Relaxed point defects in SCAl2 (Pna21)

Each is one defect in a periodic cell, named by the atoms that it adds and removes. Nearby atoms may have rearranged, and its site needn't be the most stable one. Unless it was free, the lattice is the bulk crystal's, which may come from another functional.

One interstitial C atom (Al32C17S16, charge +4), loosely relaxed in r2SCAN:
65
Lattice="-6.0144 -7.0808 5.7279 6.0144 -7.0808 5.7279 -6.0144 7.0808 5.7279" pbc="T T T"
Al 0.757 -2.338 2.295
Al -2.268 -1.125 2.325
C -0.428 -0.9 2.856
Al -1.039 -3.713 4.719
Al -3.695 -2.382 4.696
Al -0.265 -0.544 4.758
Al -3.695 -6.136 5.205
Al 2.319 -5.94 5.219
Al -3.737 1.164 5.262
C -5.545 -6.176 5.74
C 3.415 -4.448 5.73
S 0.523 -2.551 5.746
C -5.583 0.865 5.748
C -2.578 2.622 5.737
S -5.53 4.436 5.707
C 0.268 -6.159 5.789
S -5.585 -2.69 5.784
S -2.467 -0.871 5.762
C -0.908 -5.58 5.86
C -2.1 -4.934 5.9
Al -5.684 -6.429 7.668
Al 3.338 -4.156 7.656
Al -5.663 0.541 7.659
Al -2.692 2.889 7.661
Al 0.36 -6.447 7.925
Al -2.571 -4.289 7.855
Al 0.654 -9.537 8.085
Al -2.3 -8.269 8.14
Al -8.327 -1.168 8.102
Al -5.309 -2.461 8.156
Al 0.701 -2.361 8.184
Al -2.305 -1.168 8.162
S -6.486 2.69 8.449
C -3.448 -9.753 8.588
C 2.594 -9.733 8.591
C -0.435 -8.022 8.637
S -3.498 -6.251 8.606
S 2.536 -6.213 8.587
S -6.525 -4.436 8.605
C -3.423 -2.708 8.556
C -6.454 -0.94 8.598
C -0.454 -0.873 8.609
S -3.547 0.853 8.63
S -0.428 -4.417 8.676
Al -3.319 -10.001 10.497
Al -9.378 -2.97 10.503
Al -3.322 -2.933 10.506
Al -6.465 -0.797 10.498
Al -0.326 -0.62 10.529
Al -0.42 -7.704 10.571
Al -0.728 -11.814 10.946
Al -3.71 -5.933 10.985
Al -6.734 -4.688 10.978
Al -0.692 -4.684 11.037
C -2.568 -4.437 11.445
S -2.566 -0.867 11.446
S -2.544 -7.978 11.472
C -5.564 -6.146 11.476
S -5.492 -2.648 11.469
S -8.546 -1.003 11.481
Al -5.7 -6.443 13.393
Al -2.704 -4.201 13.351
C -3.455 -9.735 14.315
S -3.478 -6.192 14.342
S -6.525 -4.437 14.326

One interstitial C atom (Al32C17S16, charge -2), loosely relaxed in r2SCAN:
65
Lattice="-6.0144 -7.0808 5.7279 6.0144 -7.0808 5.7279 -6.0144 7.0808 5.7279" pbc="T T T"
Al -2.262 -1.155 2.309
Al 0.698 -2.407 2.351
C -0.411 -0.866 2.78
Al -3.335 -2.906 4.728
Al -0.316 -0.581 4.698
Al -3.731 -5.901 5.179
Al 2.276 -5.923 5.225
Al -3.723 1.127 5.203
S 0.58 -2.516 5.507
C -2.638 -4.416 5.641
C -5.587 -6.167 5.677
C 3.428 -4.413 5.676
S -5.539 -2.659 5.702
S -2.482 -0.891 5.687
C -2.6 2.659 5.655
S -5.539 4.465 5.699
C 0.447 -6.214 5.794
C -5.54 0.803 5.785
Al -0.681 -4.581 5.879
Al -5.653 -6.426 7.6
Al 3.276 -4.153 7.605
Al -2.649 -4.011 7.577
Al -2.698 2.917 7.587
Al 0.421 -6.602 7.712
C -0.711 -3.863 7.75
Al -5.687 0.628 7.697
Al 0.546 -2.382 7.936
Al -2.297 -8.222 8.05
Al 0.703 -9.545 8.064
Al -5.374 -2.357 8.094
Al -2.295 -1.159 8.086
Al -8.38 -1.139 8.074
C -3.432 -9.721 8.51
C 2.575 -9.713 8.532
S -3.457 -6.149 8.537
S -6.544 -4.396 8.533
C -0.455 -0.791 8.54
S -6.508 2.673 8.483
C -0.44 -8.094 8.58
S 2.631 -6.27 8.555
C -3.531 -2.584 8.58
C -6.525 -0.874 8.599
S -3.515 0.902 8.585
S -0.116 -4.875 9.039
Al -3.321 -9.966 10.435
Al -9.45 -2.929 10.427
Al -0.335 -7.719 10.495
Al -3.347 -2.897 10.485
Al -6.395 -0.574 10.521
Al -0.332 -0.597 10.455
Al -0.714 -11.751 10.938
Al -3.711 -5.906 10.902
Al -6.741 -4.647 10.904
Al -0.703 -4.739 11.158
S -2.507 -7.935 11.402
C -5.586 -6.137 11.377
C -2.598 -4.412 11.447
S -5.54 -2.647 11.416
S -8.561 -0.872 11.406
S -2.506 -0.87 11.403
Al -5.696 -6.411 13.31
Al -2.658 -4.17 13.376
C -3.549 -9.712 14.227
S -3.53 -6.191 14.256
S -6.53 -4.427 14.267

One interstitial C atom (Al32C17S16, charge -4), loosely relaxed in r2SCAN:
65
Lattice="-6.0144 -7.0808 5.7279 6.0144 -7.0808 5.7279 -6.0144 7.0808 5.7279" pbc="T T T"
Al 0.711 -2.411 2.528
Al -2.328 -1.15 2.479
C -0.479 -0.949 2.991
Al -3.09 -3.005 4.887
Al -0.564 -0.973 5.046
Al -3.866 -6.2 5.199
Al 2.278 -5.843 5.215
Al -3.838 1.386 5.233
Al -0.825 -4.457 5.405
C -2.756 -4.819 5.613
S -2.878 -0.479 5.612
C 0.404 -6.069 5.733
C 3.575 -4.465 5.727
S -5.461 -2.678 5.734
S 1.031 -2.638 5.696
C -2.567 2.756 5.73
C -5.677 -6.356 5.786
C -5.66 1.02 5.761
S -5.543 4.42 5.755
C -1.487 -2.604 6.072
Al -2.555 -3.945 7.334
Al 0.325 -6.393 7.649
Al 3.378 -4.152 7.639
Al -2.097 -1.451 7.621
Al -5.697 -6.545 7.748
Al -5.658 0.712 7.69
Al -2.669 2.93 7.659
Al 0.731 -2.409 7.985
Al 0.732 -9.472 8.14
Al -2.287 -8.169 8.133
Al -5.261 -2.353 8.087
Al -8.282 -1.137 8.084
C -3.376 -9.699 8.585
C -0.396 -7.943 8.604
S -3.519 -6.233 8.612
S 2.486 -6.117 8.559
S -6.493 -4.439 8.605
S -0.496 -4.42 8.627
C -3.426 -2.646 8.552
C -6.423 -0.853 8.597
C -0.435 -0.929 8.578
S -3.528 0.99 8.613
S -6.55 2.693 8.631
C 2.573 -9.752 8.657
Al -3.055 -9.975 10.493
Al -0.219 -7.659 10.548
Al -3.39 -2.904 10.468
Al -9.336 -2.847 10.513
Al -0.462 -0.713 10.504
Al -6.353 -0.531 10.531
Al -3.795 -5.993 10.945
Al -0.602 -11.828 11.019
Al -6.763 -4.776 10.967
Al -0.811 -4.636 10.969
S -2.356 -7.919 11.443
C -5.665 -6.308 11.451
C -2.679 -4.435 11.458
S -5.549 -2.645 11.464
S -8.507 -0.936 11.458
S -2.598 -0.894 11.474
Al -5.708 -6.5 13.373
Al -2.708 -4.167 13.401
C -3.41 -9.713 14.313
S -3.532 -6.259 14.264
S -6.478 -4.434 14.337

One interstitial C atom (Al32C17S16, charge +1, atomic moments summing to 0.5 μB), loosely relaxed in r2SCAN:
65
Lattice="-6.0144 -7.0808 5.7279 6.0144 -7.0808 5.7279 -6.0144 7.0808 5.7279" pbc="T T T"
Al 0.693 -2.363 2.355
Al -2.289 -1.125 2.388
C -0.435 -0.882 2.912
Al -3.337 -2.95 4.772
Al -0.37 -0.64 4.846
Al -3.358 -6.064 5.243
Al 2.278 -5.924 5.211
Al -0.645 -4.68 5.22
Al -3.721 1.146 5.212
C 0.44 -6.207 5.713
C -2.5 -4.426 5.729
C 3.284 -4.352 5.711
S -5.532 -2.697 5.704
S 0.458 -2.645 5.706
S -2.563 -0.892 5.69
C -5.572 0.894 5.714
C -2.584 2.641 5.703
S -5.522 4.473 5.694
C -5.077 -6.298 6.149
Al 0.336 -6.461 7.643
Al 3.294 -4.165 7.64
Al -5.68 0.627 7.638
Al -2.723 2.917 7.621
Al -2.642 -4.178 7.661
Al -5.525 -6.392 8.047
Al 0.706 -2.436 8.048
Al -2.361 -1.171 8.018
Al 0.74 -9.461 8.08
Al -2.267 -8.249 8.122
Al -5.32 -2.409 8.093
Al -8.311 -1.159 8.095
C -0.487 -0.963 8.434
C -3.464 -9.712 8.56
C 2.592 -9.725 8.584
C -0.411 -7.985 8.588
S 2.514 -6.196 8.563
S -6.536 -4.4 8.591
S -0.47 -4.43 8.585
C -3.46 -2.674 8.572
C -6.445 -0.896 8.566
S -3.498 0.878 8.573
S -6.491 2.663 8.575
S -3.356 -6.196 8.715
Al -0.506 -0.799 10.321
Al -3.446 -9.918 10.495
Al -0.315 -7.711 10.512
Al -9.357 -2.925 10.491
Al -3.337 -2.934 10.507
Al -6.279 -0.66 10.49
Al -0.966 -11.511 10.79
C -0.049 -13.192 11.029
Al -3.674 -5.936 11.038
Al -6.722 -4.672 10.983
Al -0.694 -4.688 10.966
C -5.568 -6.18 11.446
S -5.478 -2.673 11.437
S -2.528 -0.877 11.446
S -2.504 -7.963 11.466
C -2.544 -4.42 11.474
S -8.392 -0.984 11.456
Al -5.71 -6.462 13.374
Al -2.65 -4.158 13.391
S -6.534 -4.382 14.237
C -3.456 -9.722 14.305
S -3.517 -6.217 14.352

One interstitial C atom (Al32C17S16, charge +3, atomic moments summing to 0.4 μB), loosely relaxed in r2SCAN:
65
Lattice="-6.0144 -7.0808 5.7279 6.0144 -7.0808 5.7279 -6.0144 7.0808 5.7279" pbc="T T T"
Al 0.722 -2.356 2.327
Al -2.29 -1.092 2.3
C -0.449 -0.891 2.86
Al -3.524 -2.449 4.652
Al -1.211 -3.681 4.784
Al -0.297 -0.55 4.775
Al -3.672 -6.168 5.227
Al 2.315 -5.926 5.22
Al -3.74 1.177 5.277
C -5.534 -6.181 5.736
C 3.432 -4.44 5.728
S -5.489 -2.695 5.741
S 0.488 -2.573 5.737
C -2.581 2.643 5.739
S -5.535 4.437 5.721
C 0.34 -6.25 5.82
S -2.5 -0.772 5.763
C -5.59 0.874 5.761
C -0.845 -5.639 5.882
C -2.054 -5.07 5.977
Al -5.688 -6.436 7.668
Al 3.333 -4.154 7.654
Al -5.681 0.574 7.677
Al -2.701 2.902 7.662
Al 0.362 -6.476 7.9
Al -2.547 -4.313 7.865
Al 0.629 -9.506 8.069
Al -5.293 -2.454 8.119
Al 0.7 -2.363 8.148
Al -8.325 -1.16 8.106
Al -2.303 -1.157 8.132
Al -2.323 -8.263 8.152
C 2.536 -9.667 8.484
C -3.406 -2.715 8.539
S -6.53 2.702 8.515
C -3.468 -9.75 8.599
C -0.466 -8.014 8.648
S -3.515 -6.252 8.623
S 2.525 -6.193 8.595
S -6.521 -4.43 8.59
C -6.447 -0.941 8.593
C -0.449 -0.875 8.6
S -3.551 0.865 8.63
S -0.409 -4.428 8.684
Al -3.339 -9.999 10.511
Al -9.386 -2.963 10.502
Al -3.32 -2.928 10.495
Al -6.441 -0.813 10.503
Al -0.325 -0.621 10.52
Al -0.387 -7.717 10.578
Al -0.706 -11.794 10.952
Al -3.711 -5.936 10.993
Al -6.741 -4.687 10.972
Al -0.696 -4.683 11.037
C -2.571 -4.435 11.437
S -5.502 -2.674 11.445
S -2.553 -0.855 11.419
S -2.53 -7.981 11.477
C -5.568 -6.146 11.474
S -8.536 -1.03 11.483
Al -2.714 -4.158 13.339
Al -5.697 -6.437 13.394
C -3.458 -9.727 14.312
S -6.529 -4.427 14.322
S -3.478 -6.174 14.35

One interstitial C atom (Al32C17S16, charge -1, atomic moments summing to 0.5 μB), loosely relaxed in r2SCAN:
65
Lattice="-6.0144 -7.0808 5.7279 6.0144 -7.0808 5.7279 -6.0144 7.0808 5.7279" pbc="T T T"
Al -2.274 -1.153 2.317
Al 0.695 -2.405 2.355
C -0.42 -0.87 2.793
Al -3.355 -2.9 4.718
Al -0.321 -0.584 4.712
Al -3.749 -5.925 5.158
Al 2.268 -5.912 5.232
Al -3.708 1.124 5.217
C -2.663 -4.429 5.614
S 0.57 -2.545 5.55
C -5.594 -6.172 5.685
C 3.428 -4.413 5.685
S -5.533 -2.659 5.708
S -2.487 -0.891 5.688
C -2.59 2.658 5.665
S -5.533 4.463 5.696
C 0.422 -6.184 5.791
Al -0.725 -4.573 5.77
C -5.543 0.819 5.765
Al -2.695 -4.067 7.524
Al -5.662 -6.431 7.607
Al 3.279 -4.153 7.613
Al -2.694 2.92 7.596
Al 0.409 -6.641 7.688
Al -5.684 0.622 7.686
C -0.687 -3.806 7.758
Al 0.588 -2.306 7.973
Al 0.699 -9.557 8.064
Al -2.301 -8.23 8.054
Al -5.344 -2.378 8.092
Al -8.356 -1.145 8.073
Al -2.305 -1.127 8.079
C -3.441 -9.722 8.521
C 2.571 -9.716 8.527
S -3.457 -6.153 8.531
S -6.539 -4.399 8.536
C -0.468 -0.77 8.549
S -6.508 2.668 8.495
C -0.444 -8.106 8.585
S 2.596 -6.26 8.563
C -3.475 -2.613 8.566
C -6.495 -0.889 8.595
S -3.522 0.905 8.587
S -0.165 -4.871 8.987
Al -3.318 -9.97 10.444
Al -9.421 -2.918 10.446
Al -0.335 -7.729 10.501
Al -3.33 -2.903 10.488
Al -6.393 -0.573 10.517
Al -0.35 -0.591 10.467
Al -0.716 -11.751 10.946
Al -3.7 -5.91 10.906
Al -6.732 -4.65 10.907
Al -0.673 -4.704 11.192
S -2.507 -7.941 11.406
C -5.575 -6.141 11.38
C -2.575 -4.417 11.442
S -5.527 -2.643 11.409
S -8.556 -0.873 11.407
S -2.522 -0.866 11.405
Al -5.695 -6.396 13.313
Al -2.657 -4.172 13.376
C -3.534 -9.708 14.245
S -3.522 -6.199 14.25
S -6.528 -4.429 14.275

One interstitial C atom (Al32C17S16, charge -3, atomic moments summing to 0.5 μB), loosely relaxed in r2SCAN:
65
Lattice="-6.0144 -7.0808 5.7279 6.0144 -7.0808 5.7279 -6.0144 7.0808 5.7279" pbc="T T T"
Al -2.326 -1.146 2.425
Al 0.697 -2.406 2.488
C -0.476 -0.925 2.942
Al -3.056 -2.941 4.868
Al -0.527 -0.87 4.958
Al -3.868 -6.132 5.191
Al 2.253 -5.828 5.206
Al -3.828 1.334 5.248
Al -0.871 -4.504 5.412
C -5.686 -6.323 5.749
C 0.383 -6.067 5.737
C -2.801 -4.717 5.7
C 3.539 -4.448 5.729
S -5.493 -2.662 5.722
S -2.858 -0.569 5.66
C -2.573 2.723 5.744
S -5.545 4.424 5.748
S 1 -2.554 5.789
C -5.658 1.003 5.754
C -1.25 -2.582 5.913
Al -2.725 -4.235 7.554
Al 3.379 -4.155 7.647
Al -2.002 -1.605 7.595
Al -5.73 -6.515 7.699
Al 0.332 -6.404 7.654
Al -5.66 0.714 7.689
Al -2.688 2.917 7.676
Al 0.732 -9.475 8.147
Al -2.277 -8.2 8.116
Al -5.256 -2.35 8.06
Al 0.801 -2.396 8.056
Al -8.267 -1.135 8.096
C -3.415 -2.692 8.527
C -3.402 -9.697 8.59
C 2.583 -9.74 8.644
C -0.402 -7.949 8.599
S -3.535 -6.249 8.624
S 2.492 -6.133 8.572
S -6.488 -4.431 8.597
S -0.509 -4.422 8.609
C -0.417 -0.953 8.569
C -6.409 -0.855 8.595
S -3.547 0.998 8.623
S -6.557 2.692 8.64
Al -3.114 -9.968 10.5
Al -0.254 -7.664 10.544
Al -9.323 -2.857 10.545
Al -3.375 -2.895 10.462
Al -0.464 -0.699 10.489
Al -6.341 -0.541 10.526
Al -0.638 -11.802 10.995
Al -3.785 -5.976 10.986
Al -6.755 -4.736 10.971
Al -0.798 -4.641 10.969
C -5.662 -6.271 11.445
S -2.38 -7.91 11.45
C -2.665 -4.422 11.453
S -5.541 -2.638 11.453
S -8.515 -0.901 11.463
S -2.601 -0.883 11.451
Al -5.718 -6.504 13.367
Al -2.698 -4.159 13.396
S -3.529 -6.243 14.275
S -6.488 -4.434 14.327
C -3.366 -9.72 14.353

One interstitial Al atom (Al33C16S16, charge +3), loosely relaxed in r2SCAN:
65
Lattice="-6.0144 -7.0808 5.7279 6.0144 -7.0808 5.7279 -6.0144 7.0808 5.7279" pbc="T T T"
Al 0.694 -2.376 2.338
Al -2.288 -1.188 2.374
C -0.435 -0.885 2.836
Al -3.348 -2.929 4.817
Al -0.34 -0.6 4.756
Al -3.852 -5.929 5.097
Al -0.608 -4.493 5.062
Al 2.246 -5.944 5.264
Al -3.708 1.107 5.291
C -5.644 -6.175 5.692
C 3.381 -4.444 5.73
S -5.529 -2.675 5.693
S 0.49 -2.606 5.718
S -2.513 -0.921 5.734
C -5.586 0.895 5.703
C -2.583 2.626 5.732
S -5.541 4.432 5.696
C 0.277 -6.162 5.81
C -2.506 -4.561 5.775
Al -1.582 -6.154 6.699
Al -5.733 -6.437 7.612
Al 3.352 -4.137 7.644
Al -5.708 0.621 7.625
Al -2.747 -4.045 7.711
Al -2.707 2.884 7.657
Al 0.607 -6.446 7.811
Al 0.677 -9.493 8.089
Al -5.36 -2.387 8.081
Al 0.675 -2.361 8.104
Al -8.353 -1.144 8.101
Al -2.339 -1.098 8.115
Al -2.335 -8.329 8.222
C -0.464 -7.902 8.53
S -3.473 -6.2 8.516
S -6.525 2.676 8.526
C -3.488 -9.776 8.602
C 2.546 -9.745 8.614
S 2.631 -6.196 8.636
S -6.51 -4.404 8.572
S -0.513 -4.441 8.565
C -3.503 -2.577 8.61
C -6.489 -0.882 8.56
C -0.476 -0.874 8.574
S -3.57 0.887 8.621
Al -3.372 -9.997 10.531
Al -0.354 -7.698 10.521
Al -9.43 -3.022 10.48
Al -3.37 -2.896 10.53
Al -6.33 -0.693 10.464
Al -0.387 -0.624 10.498
Al -0.775 -11.766 10.939
Al -3.712 -5.928 10.993
Al -6.734 -4.679 10.95
Al -0.719 -4.68 10.977
S -2.521 -7.968 11.427
C -5.583 -6.173 11.421
C -2.583 -4.419 11.435
S -8.57 -0.866 11.437
S -5.545 -2.646 11.454
S -2.577 -0.873 11.468
Al -5.729 -6.44 13.351
Al -2.72 -4.164 13.357
C -3.478 -9.727 14.311
S -3.532 -6.192 14.273
S -6.549 -4.405 14.302

One interstitial Al atom (Al33C16S16, charge +2, atomic moments summing to 0.4 μB), loosely relaxed in r2SCAN:
65
Lattice="-6.0144 -7.0808 5.7279 6.0144 -7.0808 5.7279 -6.0144 7.0808 5.7279" pbc="T T T"
Al 0.721 -2.343 2.336
Al -2.306 -1.178 2.376
C -0.452 -0.886 2.841
Al -3.347 -2.921 4.812
Al -0.346 -0.592 4.759
Al -0.58 -4.459 5.03
Al -3.875 -5.915 5.088
Al 2.246 -5.941 5.248
Al -3.713 1.119 5.271
C -5.655 -6.178 5.711
C -2.515 -4.531 5.741
C 3.376 -4.437 5.72
S -5.517 -2.705 5.732
S 0.502 -2.59 5.718
S -2.517 -0.915 5.732
C -5.583 0.891 5.712
C -2.591 2.637 5.729
S -5.539 4.438 5.71
C 0.301 -6.158 5.756
Al -1.587 -6.127 6.51
Al -5.733 -6.429 7.642
Al 3.319 -4.155 7.641
Al -5.69 0.614 7.629
Al -2.72 -4.115 7.743
Al -2.699 2.922 7.654
Al 0.458 -6.456 7.82
Al 0.698 -9.517 8.132
Al -5.345 -2.413 8.089
Al 0.669 -2.372 8.13
Al -8.345 -1.156 8.095
Al -2.335 -1.118 8.114
Al -2.303 -8.226 8.196
S -6.5 2.685 8.507
C 2.57 -9.759 8.612
C -3.455 -9.719 8.591
C -0.414 -8.001 8.619
S -3.563 -6.18 8.586
S 2.566 -6.205 8.613
S -6.541 -4.406 8.582
S -0.493 -4.394 8.597
C -3.486 -2.605 8.604
C -6.476 -0.898 8.55
C -0.476 -0.876 8.587
S -3.548 0.892 8.603
Al -6.302 -0.707 10.449
Al -3.347 -9.974 10.515
Al -9.425 -3.003 10.471
Al -3.363 -2.905 10.527
Al -0.392 -0.629 10.512
Al -0.326 -7.733 10.55
Al -0.78 -11.769 10.948
Al -3.738 -5.926 10.977
Al -6.743 -4.677 10.96
Al -0.716 -4.685 10.969
S -2.514 -7.959 11.446
C -5.601 -6.172 11.444
C -2.582 -4.431 11.436
S -8.588 -0.902 11.416
S -5.534 -2.654 11.467
S -2.58 -0.875 11.466
Al -5.739 -6.443 13.365
Al -2.704 -4.171 13.355
C -3.478 -9.73 14.299
S -3.53 -6.197 14.278
S -6.546 -4.427 14.313

S in place of one C atom (Al32C15S17, charge +2), loosely relaxed in r2SCAN:
64
Lattice="-6.0144 -7.0808 5.7279 6.0144 -7.0808 5.7279 -6.0144 7.0808 5.7279" pbc="T T T"
Al 0.688 -2.404 2.394
Al -2.324 -1.135 2.397
C -0.468 -0.93 2.921
Al -3.317 -2.904 4.762
Al -0.369 -0.66 4.856
Al -3.337 -5.964 5.103
Al 2.297 -5.925 5.199
Al -0.633 -4.659 5.225
Al -3.719 1.157 5.222
S -5.55 -6.187 5.732
C 0.452 -6.193 5.709
C -2.497 -4.386 5.716
C 3.386 -4.396 5.71
S 0.496 -2.65 5.728
S -5.5 -2.648 5.715
S -2.542 -0.878 5.712
C -5.573 0.892 5.711
C -2.577 2.654 5.714
S -5.511 4.404 5.729
Al 0.329 -6.452 7.637
Al -2.646 -4.155 7.648
Al 3.301 -4.175 7.645
Al -5.689 0.631 7.636
Al -2.718 2.914 7.635
Al 0.714 -9.455 8.077
Al -2.298 -8.239 8.112
Al -5.658 -6.419 8.06
Al -5.309 -2.384 8.108
Al 0.706 -2.425 8.075
Al -8.304 -1.167 8.074
Al -2.349 -1.146 8.053
C -0.468 -0.926 8.521
C -3.46 -9.721 8.576
C 2.565 -9.73 8.573
C -0.439 -7.973 8.573
S -3.469 -6.189 8.599
S 2.508 -6.197 8.57
S -6.537 -4.397 8.597
S -0.491 -4.427 8.581
C -3.453 -2.656 8.573
C -6.453 -0.891 8.573
S -3.503 0.883 8.572
S -6.508 2.66 8.577
Al -0.5 -0.925 10.416
Al -3.393 -9.944 10.507
Al -0.326 -7.691 10.494
Al -9.345 -2.921 10.487
Al -3.362 -2.935 10.5
Al -6.304 -0.637 10.496
Al -0.848 -11.461 10.82
Al -3.697 -5.939 10.998
Al -6.725 -4.675 10.995
Al -0.71 -4.707 10.955
S -2.504 -7.959 11.439
C -5.578 -6.19 11.443
C -2.564 -4.427 11.442
S -5.514 -2.662 11.442
S -8.495 -0.905 11.445
S -2.524 -0.88 11.455
Al -5.701 -6.466 13.37
Al -2.662 -4.146 13.36
C -3.451 -9.725 14.3
S -3.499 -6.207 14.283
S -6.516 -4.417 14.284

S in place of one Al atom (Al31C16S17, charge +3), loosely relaxed in r2SCAN:
64
Lattice="-6.0144 -7.0808 5.7279 6.0144 -7.0808 5.7279 -6.0144 7.0808 5.7279" pbc="T T T"
Al 0.761 -2.466 2.289
Al -2.394 -1.067 2.285
C -0.359 -0.73 2.71
Al -3.323 -2.9 4.765
Al -0.314 -0.602 4.829
Al 2.284 -5.922 5.198
Al -0.7 -4.68 5.223
Al -3.702 1.144 5.245
Al -3.617 -5.968 5.26
C 0.434 -6.181 5.703
C -2.573 -4.423 5.71
C 3.434 -4.438 5.713
S -5.501 -2.68 5.718
S 0.486 -2.631 5.674
S -2.476 -0.88 5.676
C -5.566 0.88 5.712
C -2.56 2.649 5.729
S -5.515 4.397 5.716
C -5.595 -6.283 5.942
S -5.678 -6.515 7.613
Al 0.313 -6.444 7.628
Al 3.29 -4.187 7.63
Al -2.667 -4.116 7.622
Al -5.685 0.628 7.637
Al -2.67 2.887 7.663
Al 0.711 -9.463 8.098
Al -2.286 -8.273 8.069
Al -5.284 -2.356 8.076
Al 0.7 -2.402 8.099
Al -8.321 -1.149 8.095
Al -2.302 -1.124 8.1
C -3.437 -9.736 8.586
C 2.599 -9.697 8.565
C -0.448 -7.961 8.575
S -3.576 -6.209 8.566
S 2.507 -6.189 8.583
S -6.526 -4.457 8.577
S -0.521 -4.43 8.57
C -3.44 -2.631 8.576
C -6.461 -0.895 8.579
C -0.43 -0.887 8.618
S -3.507 0.88 8.569
S -6.517 2.711 8.575
Al -3.336 -9.975 10.517
Al -0.336 -7.71 10.508
Al -9.33 -2.923 10.505
Al -3.351 -2.931 10.498
Al -0.391 -0.752 10.547
Al -6.333 -0.63 10.505
Al -0.709 -4.721 10.946
Al -0.729 -11.694 10.992
Al -3.705 -5.946 11.026
Al -6.71 -4.672 11.014
S -2.513 -7.958 11.445
C -2.565 -4.44 11.435
S -5.518 -2.66 11.444
S -8.535 -0.89 11.448
S -2.526 -0.872 11.429
C -5.569 -6.177 11.465
Al -5.68 -6.449 13.403
Al -2.673 -4.159 13.368
C -3.443 -9.737 14.307
S -3.526 -6.192 14.361
S -6.478 -4.442 14.372

S in place of one Al atom (Al31C16S17, charge +1), loosely relaxed in r2SCAN:
64
Lattice="-6.0144 -7.0808 5.7279 6.0144 -7.0808 5.7279 -6.0144 7.0808 5.7279" pbc="T T T"
Al 0.707 -2.432 2.371
Al -2.316 -1.155 2.376
C -0.451 -0.964 2.858
Al -3.336 -2.902 4.754
Al -0.313 -0.65 4.778
Al -3.705 -5.933 5.233
Al -3.716 1.156 5.22
Al 2.314 -5.908 5.264
Al -0.708 -4.663 5.252
S -5.501 -2.621 5.587
C -5.562 -6.2 5.722
C 0.443 -6.163 5.721
C -2.584 -4.409 5.722
C 3.463 -4.423 5.728
S 0.51 -2.665 5.722
S -2.514 -0.875 5.719
C -5.586 0.911 5.706
C -2.578 2.643 5.738
S -5.505 4.421 5.712
Al -2.761 -4.159 7.64
Al -5.595 0.712 7.63
Al -5.727 -6.508 7.65
Al 0.292 -6.437 7.651
Al 3.339 -4.221 7.667
Al -2.649 2.939 7.651
Al 0.684 -9.478 8.122
Al -2.319 -8.215 8.088
Al 0.718 -2.393 8.09
Al -8.269 -1.21 8.063
Al -2.279 -1.003 8.071
S -5.255 -2.307 8.155
C -3.441 -9.719 8.587
C 2.559 -9.74 8.554
C -0.465 -7.966 8.561
S -3.535 -6.179 8.577
S 2.427 -6.221 8.58
S -0.578 -4.37 8.574
C -3.576 -2.481 8.565
C -6.256 -0.938 8.566
C -0.426 -0.893 8.588
S -3.486 0.929 8.601
S -6.522 2.625 8.585
S -6.686 -4.719 8.664
Al -3.319 -9.986 10.519
Al -0.333 -7.689 10.483
Al -9.338 -2.925 10.51
Al -0.31 -0.635 10.516
Al -3.399 -2.843 10.594
Al -6.288 -0.644 10.59
Al -0.708 -4.655 10.948
Al -0.685 -11.766 10.991
Al -3.716 -5.929 10.953
Al -6.749 -4.765 10.951
C -2.583 -4.402 11.406
S -5.545 -2.677 11.446
S -8.491 -0.877 11.399
S -2.509 -0.861 11.437
S -2.48 -7.955 11.455
C -5.557 -6.22 11.463
Al -5.643 -6.459 13.384
Al -2.681 -4.171 13.354
C -3.426 -9.748 14.306
S -3.418 -6.239 14.306
S -6.487 -4.435 14.314

S in place of one Al atom (Al31C16S17, charge +2, atomic moments summing to 0.7 μB), loosely relaxed in r2SCAN:
64
Lattice="-6.0144 -7.0808 5.7279 6.0144 -7.0808 5.7279 -6.0144 7.0808 5.7279" pbc="T T T"
Al 0.706 -2.408 2.368
Al -2.314 -1.151 2.377
C -0.451 -0.925 2.858
Al -3.32 -2.906 4.764
Al -0.313 -0.648 4.785
Al -3.706 -5.94 5.225
Al -0.706 -4.674 5.249
Al -3.71 1.157 5.22
Al 2.314 -5.919 5.262
C -5.564 -6.204 5.714
C 0.443 -6.18 5.718
C -2.582 -4.42 5.72
C 3.459 -4.428 5.722
S 0.507 -2.67 5.714
S -5.503 -2.619 5.658
S -2.519 -0.879 5.719
C -5.581 0.917 5.706
C -2.569 2.645 5.727
S -5.508 4.423 5.717
Al -5.698 -6.49 7.64
Al -2.738 -4.196 7.634
Al -5.59 0.712 7.622
Al -2.653 2.94 7.645
Al 0.31 -6.437 7.657
Al 3.33 -4.199 7.652
Al -8.312 -1.197 8.049
Al 0.692 -9.48 8.125
Al -2.309 -8.221 8.092
Al 0.704 -2.399 8.083
S -5.253 -2.296 8.121
Al -2.299 -1.01 8.052
C -3.443 -9.718 8.582
C 2.562 -9.738 8.568
C -0.45 -7.968 8.574
S -3.524 -6.182 8.584
S 2.473 -6.205 8.58
S -6.593 -4.567 8.632
S -0.572 -4.377 8.575
C -3.619 -2.529 8.556
C -6.267 -0.987 8.557
C -0.449 -0.906 8.584
S -3.494 0.915 8.599
S -6.523 2.617 8.586
Al -3.325 -9.992 10.512
Al -0.338 -7.673 10.495
Al -9.346 -2.92 10.512
Al -0.32 -0.645 10.515
Al -3.404 -2.855 10.613
Al -6.299 -0.664 10.609
Al -0.701 -11.791 10.974
Al -3.715 -5.932 10.961
Al -6.734 -4.74 10.975
Al -0.707 -4.649 10.954
C -2.583 -4.407 11.415
S -8.492 -0.881 11.404
S -2.517 -0.874 11.432
S -2.484 -7.957 11.453
C -5.563 -6.212 11.46
S -5.544 -2.679 11.46
Al -5.663 -6.463 13.383
Al -2.683 -4.175 13.363
C -3.437 -9.743 14.307
S -3.432 -6.243 14.303
S -6.488 -4.428 14.32
